Relaxed structures from a DFT study of these cases:
- MoOCl4 adsorbed on a full inhibitor layer of aniline (bound by aniline → C6H6N* + ½ H2; 2.6 per nm²) on bare Mo(110)
- the reaction MoOCl4 → MoCl4* + O* at a full inhibitor layer of aniline (bound by aniline → C6H6N* + ½ H2; 2.6 per nm²) on bare Mo(110)
- the reaction MoOCl4 → MoOCl3* + Cl* at a full inhibitor layer of aniline (bound by aniline → C6H6N* + ½ H2; 2.6 per nm²) on bare Mo(110)
- the reaction [C6H6N]* + MoOCl4 → Cl* + [C6H6N]MoOCl3* at a full inhibitor layer of aniline (bound by aniline → C6H6N* + ½ H2; 2.6 per nm²) on bare Mo(110)
- MoOCl4 adsorbed on a full inhibitor layer of aniline (bound by aniline → C6H6N* + ½ H2; 2.6 per nm²), less one molecule per cell, on bare Mo(110)
- the reaction MoOCl4 → MoOCl3* + Cl* at a full inhibitor layer of aniline (bound by aniline → C6H6N* + ½ H2; 2.6 per nm²), less one molecule per cell, on bare Mo(110)

They can include metastable forms and reference structures, such as a clean host or a free molecule. Learned potentials proposed many of the starting structures, and made any amorphous part.

A slab (C18Cl4H18Mo89N3O), relaxed in r2SCAN+rVV10 with the first 44 atoms held:
133
Lattice="12.9631 0 0 -6.1003 11.8623 0 0 0 25" pbc="T T F"
Mo 6.482 0 6
Mo 9.15 0.539 6
Mo 11.819 1.078 6
Mo 1.525 1.618 6
Mo 4.194 2.157 6
Mo 6.863 2.696 6
Mo 9.532 3.235 6
Mo -0.762 3.774 6
Mo 1.906 4.314 6
Mo 4.575 4.853 6
Mo 7.244 5.392 6
Mo -3.05 5.931 6
Mo -0.381 6.47 6
Mo 2.288 7.01 6
Mo 4.957 7.549 6
Mo 7.625 8.088 6
Mo -2.669 8.627 6
Mo 0 9.166 6
Mo 2.669 9.706 6
Mo 5.338 10.245 6
Mo -4.957 10.784 6
Mo -2.288 11.323 6
Mo 0 0 8.223
Mo 2.669 0.539 8.223
Mo 5.338 1.078 8.223
Mo 8.007 1.618 8.223
Mo 10.676 2.157 8.223
Mo 0.381 2.696 8.223
Mo 3.05 3.235 8.223
Mo 5.719 3.774 8.223
Mo 8.388 4.314 8.223
Mo -1.906 4.853 8.223
Mo 0.763 5.392 8.223
Mo 3.431 5.931 8.223
Mo 6.1 6.47 8.223
Mo 8.769 7.01 8.223
Mo -1.525 7.549 8.223
Mo 1.144 8.088 8.223
Mo 3.813 8.627 8.223
Mo 6.482 9.166 8.223
Mo -3.813 9.706 8.223
Mo -1.144 10.245 8.223
Mo 1.525 10.784 8.223
Mo 4.194 11.323 8.223
Mo 11.808 1.057 10.442
Mo 1.542 1.572 10.402
Mo 6.865 2.695 10.423
Mo 9.535 3.229 10.447
Mo -0.785 3.783 10.436
Mo 4.575 4.864 10.436
Mo 7.223 5.405 10.446
Mo 2.29 7.01 10.437
Mo 4.956 7.546 10.381
Mo -0.001 9.178 10.436
Mo -4.957 10.771 10.439
Mo 6.463 0.018 10.479
Mo 9.163 0.54 10.512
Mo 4.186 2.162 10.453
Mo 1.921 4.314 10.468
Mo 9.895 5.943 10.456
Mo -0.351 6.445 10.479
Mo 7.616 8.101 10.468
Mo -2.656 8.623 10.483
Mo 2.635 9.733 10.469
Mo 5.329 10.25 10.469
Mo -2.278 11.315 10.482
Mo 0.465 2.677 12.479
Mo 3.959 8.591 12.532
Mo 2.661 0.567 12.554
Mo 2.987 3.283 12.585
Mo 5.602 3.736 12.617
Mo 8.329 4.266 12.591
Mo 6.167 6.475 12.621
Mo -1.491 7.625 12.619
Mo 6.541 9.133 12.637
Mo -3.833 9.715 12.631
Mo 1.535 10.74 12.624
Mo 6.82 11.855 12.621
Mo 5.324 1.077 12.674
Mo 8.003 1.678 12.72
Mo 10.739 2.156 12.714
Mo -1.881 4.827 12.701
Mo 0.739 5.455 12.721
Mo 3.433 5.942 12.657
Mo 8.801 6.906 12.711
Mo 1.192 8.084 12.707
Mo -1.138 10.28 12.751
Mo 4.139 11.363 12.75
O -2.57 6.413 13.925
N 7.39 5.678 14.238
N -0.501 4.6 14.353
N 2.763 10.578 14.379
C 7.068 4.307 14.514
C 0.913 1.103 14.617
C 0.873 2.572 14.63
C -0.435 3.192 14.568
C 2.827 9.159 14.574
C 8.154 3.368 14.742
C 4.256 7.129 14.73
C 4.15 8.582 14.703
C 11.405 0.998 14.846
C 6.523 1.508 14.792
C 5.442 2.479 14.789
C 5.714 3.895 14.79
C 1.794 6.925 14.825
C 12.691 0.339 14.858
H 1.858 0.644 14.942
C 7.888 1.966 14.933
C 11.317 2.437 14.852
C 3.103 6.3 14.877
Mo -2.728 8.222 14.879
C 1.661 8.36 14.853
Cl -4.834 9.478 14.852
H 1.691 3.128 15.091
H 7.827 6.15 15.059
H 5.212 6.743 15.077
H 6.303 0.527 15.201
H 4.49 2.165 15.205
H 9.059 3.795 15.155
H -0.793 5.162 15.16
H 4.927 9.177 15.177
Cl -1.565 10.384 15.249
H 2.512 11.096 15.22
H 10.595 0.449 15.315
H 5.033 4.58 15.272
H 0.978 6.377 15.28
H 0.786 8.804 15.315
H 10.55 2.918 15.447
H 3.187 5.36 15.412
H 6.668 11.263 15.388
H 8.574 1.391 15.544
Cl -0.991 7.382 16.302
Cl 8.89 6.967 16.529

A slab (C18Cl4H18Mo89N3O, net moment 1 μB), relaxed in r2SCAN+rVV10 with the first 44 atoms held:
133
Lattice="12.9631 0 0 -6.1003 11.8623 0 0 0 25" pbc="T T F"
Mo 6.482 0 6
Mo 9.15 0.539 6
Mo 11.819 1.078 6
Mo 1.525 1.618 6
Mo 4.194 2.157 6
Mo 6.863 2.696 6
Mo 9.532 3.235 6
Mo -0.762 3.774 6
Mo 1.906 4.314 6
Mo 4.575 4.853 6
Mo 7.244 5.392 6
Mo -3.05 5.931 6
Mo -0.381 6.47 6
Mo 2.288 7.01 6
Mo 4.957 7.549 6
Mo 7.625 8.088 6
Mo -2.669 8.627 6
Mo 0 9.166 6
Mo 2.669 9.706 6
Mo 5.338 10.245 6
Mo -4.957 10.784 6
Mo -2.288 11.323 6
Mo 0 0 8.223
Mo 2.669 0.539 8.223
Mo 5.338 1.078 8.223
Mo 8.007 1.618 8.223
Mo 10.676 2.157 8.223
Mo 0.381 2.696 8.223
Mo 3.05 3.235 8.223
Mo 5.719 3.774 8.223
Mo 8.388 4.314 8.223
Mo -1.906 4.853 8.223
Mo 0.763 5.392 8.223
Mo 3.431 5.931 8.223
Mo 6.1 6.47 8.223
Mo 8.769 7.01 8.223
Mo -1.525 7.549 8.223
Mo 1.144 8.088 8.223
Mo 3.813 8.627 8.223
Mo 6.482 9.166 8.223
Mo -3.813 9.706 8.223
Mo -1.144 10.245 8.223
Mo 1.525 10.784 8.223
Mo 4.194 11.323 8.223
Mo 11.807 1.046 10.446
Mo 1.518 1.58 10.38
Mo 6.882 2.704 10.394
Mo 9.536 3.222 10.425
Mo -0.788 3.789 10.441
Mo 4.587 4.869 10.418
Mo 7.238 5.412 10.444
Mo 2.286 7.006 10.444
Mo 4.963 7.551 10.401
Mo -4.973 10.779 10.421
Mo 6.462 0.019 10.478
Mo 9.167 0.529 10.519
Mo 4.179 2.171 10.457
Mo 1.918 4.314 10.468
Mo -3.062 5.954 10.453
Mo -0.355 6.469 10.505
Mo 7.627 8.095 10.483
Mo -2.63 8.606 10.479
Mo -0.01 9.18 10.454
Mo 2.631 9.724 10.472
Mo 5.331 10.239 10.481
Mo -2.29 11.33 10.476
Mo 0.496 2.645 12.495
Mo 3.017 3.287 12.547
Mo 8.45 4.262 12.532
Mo 2.68 0.526 12.62
Mo 5.407 1.181 12.645
Mo 5.659 3.788 12.617
Mo -1.849 4.78 12.567
Mo 3.424 5.951 12.634
Mo 6.16 6.45 12.602
Mo -1.522 7.604 12.629
Mo 3.938 8.583 12.577
Mo -3.873 9.66 12.599
Mo 1.527 10.757 12.619
Mo 8.01 1.702 12.722
Mo 10.78 2.107 12.709
Mo 0.705 5.439 12.742
Mo 1.168 8.077 12.705
Mo 6.541 9.135 12.734
Mo 6.861 11.814 12.655
Mo 8.777 6.858 12.787
Mo -1.117 10.269 12.827
Mo 4.11 11.343 12.775
O 4.203 0.127 13.81
N -0.66 4.59 14.349
N 7.356 5.844 14.313
N 2.639 10.536 14.407
C -0.57 3.174 14.535
C 7.087 4.433 14.481
C 2.673 9.107 14.571
C 0.879 1.169 14.672
C 0.766 2.618 14.656
C 8.183 3.485 14.682
C 3.993 8.546 14.74
C 11.386 0.922 14.807
C 6.57 1.611 14.817
C 11.229 2.362 14.844
C 5.483 2.577 14.779
C 5.753 3.988 14.798
C 1.679 6.854 14.821
C 4.134 7.103 14.758
C 12.71 0.331 14.861
C 7.921 2.085 14.935
C 2.999 6.243 14.861
Cl -2.631 6.979 14.888
C 1.528 8.286 14.868
Mo -3.478 9.231 14.924
H 1.835 0.759 15.002
H 1.535 3.221 15.136
H 9.103 3.913 15.066
H 5.091 6.736 15.113
H 6.343 0.633 15.227
H 4.524 2.248 15.169
H -0.909 5.106 15.192
H 7.403 6.361 15.193
Cl 7.079 8.742 15.244
H 4.722 9.162 15.247
H 10.595 0.333 15.267
H 5.049 4.669 15.251
H 0.876 6.285 15.279
H 0.65 8.71 15.327
Cl -1.174 9.85 15.349
H 2.386 11.046 15.252
H 10.425 2.801 15.419
H 3.101 5.296 15.382
H 6.749 11.248 15.37
H 8.627 1.52 15.533
Cl -3.901 10.819 16.612

A slab (C18Cl4H18Mo89N3O), relaxed in r2SCAN+rVV10 with the first 44 atoms held:
133
Lattice="12.9631 0 0 -6.1003 11.8623 0 0 0 25" pbc="T T F"
Mo 6.482 0 6
Mo 9.15 0.539 6
Mo 11.819 1.078 6
Mo 1.525 1.618 6
Mo 4.194 2.157 6
Mo 6.863 2.696 6
Mo 9.532 3.235 6
Mo -0.762 3.774 6
Mo 1.906 4.314 6
Mo 4.575 4.853 6
Mo 7.244 5.392 6
Mo -3.05 5.931 6
Mo -0.381 6.47 6
Mo 2.288 7.01 6
Mo 4.957 7.549 6
Mo 7.625 8.088 6
Mo -2.669 8.627 6
Mo 0 9.166 6
Mo 2.669 9.706 6
Mo 5.338 10.245 6
Mo -4.957 10.784 6
Mo -2.288 11.323 6
Mo 0 0 8.223
Mo 2.669 0.539 8.223
Mo 5.338 1.078 8.223
Mo 8.007 1.618 8.223
Mo 10.676 2.157 8.223
Mo 0.381 2.696 8.223
Mo 3.05 3.235 8.223
Mo 5.719 3.774 8.223
Mo 8.388 4.314 8.223
Mo -1.906 4.853 8.223
Mo 0.763 5.392 8.223
Mo 3.431 5.931 8.223
Mo 6.1 6.47 8.223
Mo 8.769 7.01 8.223
Mo -1.525 7.549 8.223
Mo 1.144 8.088 8.223
Mo 3.813 8.627 8.223
Mo 6.482 9.166 8.223
Mo -3.813 9.706 8.223
Mo -1.144 10.245 8.223
Mo 1.525 10.784 8.223
Mo 4.194 11.323 8.223
Mo 1.529 1.591 10.395
Mo 6.872 2.684 10.425
Mo 9.562 3.22 10.418
Mo 4.582 4.866 10.417
Mo 7.227 5.396 10.45
Mo 4.956 7.548 10.39
Mo -0.001 9.173 10.424
Mo -4.949 10.775 10.436
Mo 6.444 0.002 10.461
Mo 9.176 0.521 10.481
Mo 11.82 1.051 10.457
Mo 4.19 2.165 10.475
Mo -0.768 3.792 10.461
Mo 1.914 4.308 10.463
Mo 9.903 5.917 10.454
Mo -0.356 6.44 10.474
Mo 2.287 7.005 10.451
Mo 7.618 8.099 10.478
Mo -2.673 8.607 10.465
Mo 2.647 9.73 10.467
Mo 5.33 10.245 10.482
Mo -2.29 11.319 10.517
Mo 0.48 2.682 12.519
Mo 2.664 0.532 12.602
Mo 7.947 1.662 12.601
Mo 3.005 3.293 12.556
Mo 5.651 3.835 12.632
Mo 8.418 4.166 12.618
Mo 3.371 5.98 12.605
Mo 6.121 6.5 12.593
Mo -1.527 7.639 12.586
Mo 3.923 8.585 12.616
Mo 6.494 9.157 12.624
Mo 1.527 10.784 12.605
Mo -6.086 11.851 12.607
Mo 5.401 1.201 12.737
Mo 10.746 2.15 12.675
Mo -1.88 4.847 12.715
Mo 8.701 6.873 12.724
Mo 1.111 8.16 12.669
Mo -3.848 9.618 12.713
Mo -1.207 10.283 12.706
Mo 0.793 5.49 12.8
Mo 4.134 11.392 12.78
O -2.561 6.486 13.948
N -0.5 4.635 14.392
N 7.212 6.246 14.355
N 2.688 10.698 14.401
Cl 4.206 0.036 14.543
C -0.509 3.225 14.606
C 7.051 4.835 14.554
C 2.603 9.281 14.592
C 0.736 2.523 14.72
C 8.112 2.614 14.726
C 3.774 7.106 14.683
C 0.69 1.063 14.75
C 11.163 1.117 14.847
C 6.799 1.964 14.752
C 11.198 2.555 14.841
C 5.628 2.818 14.835
C 8.243 4.063 14.791
C 5.76 4.242 14.818
C 2.5 6.396 14.813
Mo -2.77 8.284 14.751
C 3.839 8.563 14.77
C 12.409 0.371 14.858
C 1.29 7.198 14.911
C 1.352 8.625 14.868
Cl 8.027 9.526 14.965
H 4.641 6.622 15.115
H 1.561 0.554 15.151
H 8.881 2.043 15.227
H 1.588 3.043 15.152
H 4.962 4.84 15.231
H -0.857 5.169 15.188
H 7.353 6.779 15.216
H 0.513 9.199 15.246
H 2.402 11.239 15.216
H 6.752 1.028 15.301
H 4.737 2.421 15.302
H 10.429 3.135 15.332
H 4.645 9.04 15.319
H 10.328 0.642 15.351
H 9.029 4.558 15.355
H 2.517 5.473 15.385
H 0.429 6.775 15.413
H 6.308 11.276 15.361
Cl -1.65 9.451 16.469
Cl 9.328 6.902 16.605

A slab (C18Cl4H18Mo89N3O, net moment 1.2 μB), relaxed in r2SCAN+rVV10 with the first 44 atoms held:
133
Lattice="12.9631 0 0 -6.1003 11.8623 0 0 0 25" pbc="T T F"
Mo 6.482 0 6
Mo 9.15 0.539 6
Mo 11.819 1.078 6
Mo 1.525 1.618 6
Mo 4.194 2.157 6
Mo 6.863 2.696 6
Mo 9.532 3.235 6
Mo -0.762 3.774 6
Mo 1.906 4.314 6
Mo 4.575 4.853 6
Mo 7.244 5.392 6
Mo -3.05 5.931 6
Mo -0.381 6.47 6
Mo 2.288 7.01 6
Mo 4.957 7.549 6
Mo 7.625 8.088 6
Mo -2.669 8.627 6
Mo 0 9.166 6
Mo 2.669 9.706 6
Mo 5.338 10.245 6
Mo -4.957 10.784 6
Mo -2.288 11.323 6
Mo 0 0 8.223
Mo 2.669 0.539 8.223
Mo 5.338 1.078 8.223
Mo 8.007 1.618 8.223
Mo 10.676 2.157 8.223
Mo 0.381 2.696 8.223
Mo 3.05 3.235 8.223
Mo 5.719 3.774 8.223
Mo 8.388 4.314 8.223
Mo -1.906 4.853 8.223
Mo 0.763 5.392 8.223
Mo 3.431 5.931 8.223
Mo 6.1 6.47 8.223
Mo 8.769 7.01 8.223
Mo -1.525 7.549 8.223
Mo 1.144 8.088 8.223
Mo 3.813 8.627 8.223
Mo 6.482 9.166 8.223
Mo -3.813 9.706 8.223
Mo -1.144 10.245 8.223
Mo 1.525 10.784 8.223
Mo 4.194 11.323 8.223
Mo 1.529 1.59 10.395
Mo 6.872 2.684 10.425
Mo 9.562 3.219 10.418
Mo 4.582 4.866 10.417
Mo 7.227 5.395 10.448
Mo 4.957 7.548 10.389
Mo -0.001 9.175 10.425
Mo -4.95 10.775 10.436
Mo 6.444 0.002 10.463
Mo 9.175 0.521 10.48
Mo 11.82 1.051 10.456
Mo 4.189 2.165 10.474
Mo -0.768 3.792 10.463
Mo 1.913 4.308 10.464
Mo 9.901 5.917 10.454
Mo -0.358 6.44 10.475
Mo 2.287 7.005 10.45
Mo 7.618 8.099 10.477
Mo -2.67 8.606 10.469
Mo 2.647 9.73 10.468
Mo 5.329 10.244 10.481
Mo -2.289 11.317 10.52
Mo 0.481 2.681 12.52
Mo 2.66 0.535 12.605
Mo 7.947 1.661 12.602
Mo 3.007 3.294 12.555
Mo 5.652 3.835 12.632
Mo 8.42 4.168 12.615
Mo 3.374 5.98 12.606
Mo 6.129 6.5 12.59
Mo -1.514 7.632 12.584
Mo 3.923 8.584 12.614
Mo 6.495 9.156 12.626
Mo 1.529 10.783 12.605
Mo -6.09 11.85 12.608
Mo 5.399 1.199 12.734
Mo 10.742 2.149 12.674
Mo -1.881 4.847 12.721
Mo 8.719 6.876 12.712
Mo 1.109 8.156 12.671
Mo -3.859 9.623 12.717
Mo -1.214 10.27 12.709
Mo 0.796 5.492 12.804
Mo 4.134 11.391 12.779
O -2.559 6.492 13.953
N -0.498 4.637 14.394
N 7.221 6.245 14.351
N 2.691 10.697 14.4
Cl 4.203 0.039 14.542
C -0.508 3.227 14.608
C 7.058 4.835 14.552
C 2.609 9.28 14.591
C 0.686 1.062 14.747
C 0.735 2.523 14.721
C 8.114 2.611 14.729
C 3.781 7.106 14.682
C 11.159 1.122 14.849
C 6.801 1.965 14.753
C 11.197 2.559 14.841
C 5.631 2.82 14.836
C 8.248 4.06 14.789
C 5.765 4.243 14.818
C 2.508 6.395 14.816
Mo -2.769 8.284 14.791
C 3.845 8.563 14.768
C 12.403 0.373 14.857
C 1.297 7.196 14.913
C 1.358 8.623 14.867
Cl 8 9.518 14.967
H 1.555 0.55 15.147
H 4.649 6.622 15.114
H 8.882 2.04 15.231
H 1.588 3.04 15.154
H 4.968 4.843 15.23
H -0.855 5.171 15.19
H 7.353 6.78 15.211
H 0.52 9.197 15.247
H 2.407 11.237 15.217
H 6.751 1.027 15.3
H 4.739 2.424 15.303
H 10.429 3.141 15.331
H 4.651 9.041 15.316
H 10.323 0.649 15.353
H 9.034 4.554 15.354
H 2.526 5.472 15.388
H 0.437 6.774 15.417
H 6.301 11.278 15.36
Cl -1.614 9.458 16.478
Cl 9.331 6.905 16.631
